Orthorhombic Hf11Ru from first principles

This crystal was derived from Nb11Ru (Immm; itself a constructed crystal) by replacing Nb by Hf.

How was it computed?
We optimised the atoms and lattice with plane-wave r2SCAN in VASP, keeping the symmetry. For comparison we relaxed it with PBEsol (GPAW), the machine-learned potential PET-OMAD-S and SOGGA (VASP).

Computing times, on virtual CPUs of a shared Intel Xeon server
Method | k-points | One run
r2SCAN (VASP) | 7×7×7 | not given
PBEsol (GPAW) | 7×7×7 | 5.2 min on 8 CPUs
SOGGA (VASP) | 7×7×7 | not given
PET-OMAD-S | n/a | under 1 s on 1 CPU
One run is the wall time to compute the 12-atom cell from scratch, at fixed geometry with those k-points, plus any analysis of its bands, orbitals and charges, which differs between methods.

SOGGA is a GGA for solids, which keeps the gradient expansion to second order. The density of states is a broadened average over interpolated bands, and can be 20% or more from the value at the Fermi level itself.

Where are the atoms?
The crystal is orthorhombic (Immm). Its primitive cell in fractional coordinates:
a, b, c = 4.776, 7.398, 8.464 Å; α, β, γ = 115.92°, 106.39°, 90°
Hf 0 0 0
Hf 0.5 0.7228 0
Hf 0.5 0.2772 0
Hf 0.6964 0.6964 0.3927
Hf 0.3036 0.3036 0.6073
Hf 0.341 0.841 0.6821
Hf 0.659 0.159 0.3179
Hf 0.8521 0.1352 0.7042
Hf 0.1479 0.8648 0.2958
Hf 0.8521 0.569 0.7042
Hf 0.1479 0.431 0.2958
Ru 0 0.5 0

What does the calculation predict?
Method | Formation energy (eV/atom) | Volume per atom (Å³) | Bulk modulus (GPa) | Density of states within 0.4 eV of E_F (states/eV per atom)
r2SCAN | −0.076 | 21.28 | n/a | 0.96
PBEsol | −0.063 | 20.83 | n/a | 1.06
PET-OMAD-S | −0.082 | 20.73 | 102 | n/a
SOGGA | −0.064 | 20.57 | n/a | 1.05

It has no band gap in r2SCAN, and the states at the Fermi level are mainly Hf d and Hf p.

What is known of its stability?
At 0 K, PET-OMAD-S finds a vibration that is very soft or unstable.